Relaxed surfaces of TaPtPd4Au2Bi (Amm2)

Miller indices refer to the conventional cell with roughly a = 3.9 Å, b = 3.9 Å, c = 20.2 Å. A slab's termination, or an adsorbate's site, needn't be the most stable one. Unless it was free, the lattice is the bulk crystal's, which may come from another functional.

A (001) slab (4 Au, 2 Bi, 8 Pd, 2 Pt and 2 Ta atoms), relaxed in PBEsol with the first 7 atoms held:
18
Lattice="3.9138 0 0 0 3.9285 0 0 0 33.2688" pbc="T T F"
Pd 1.957 0 13.449
Pd 0 1.964 13.449
Bi 1.957 1.964 15.459
Au 1.957 0 17.81
Au 0 1.964 17.974
Pd 0 0 19.985
Pd 1.957 1.964 19.99
Au 0 0 7.517
Au 1.957 1.964 7.63
Pd 1.957 0 9.632
Pd 0 1.964 9.63
Ta 0 0 11.526
Pt 1.957 1.964 11.495
Ta 1.957 0 21.865
Pt 0 1.964 21.868
Pd 0 0 23.805
Pd 1.957 1.964 23.805
Bi 0 1.964 25.744
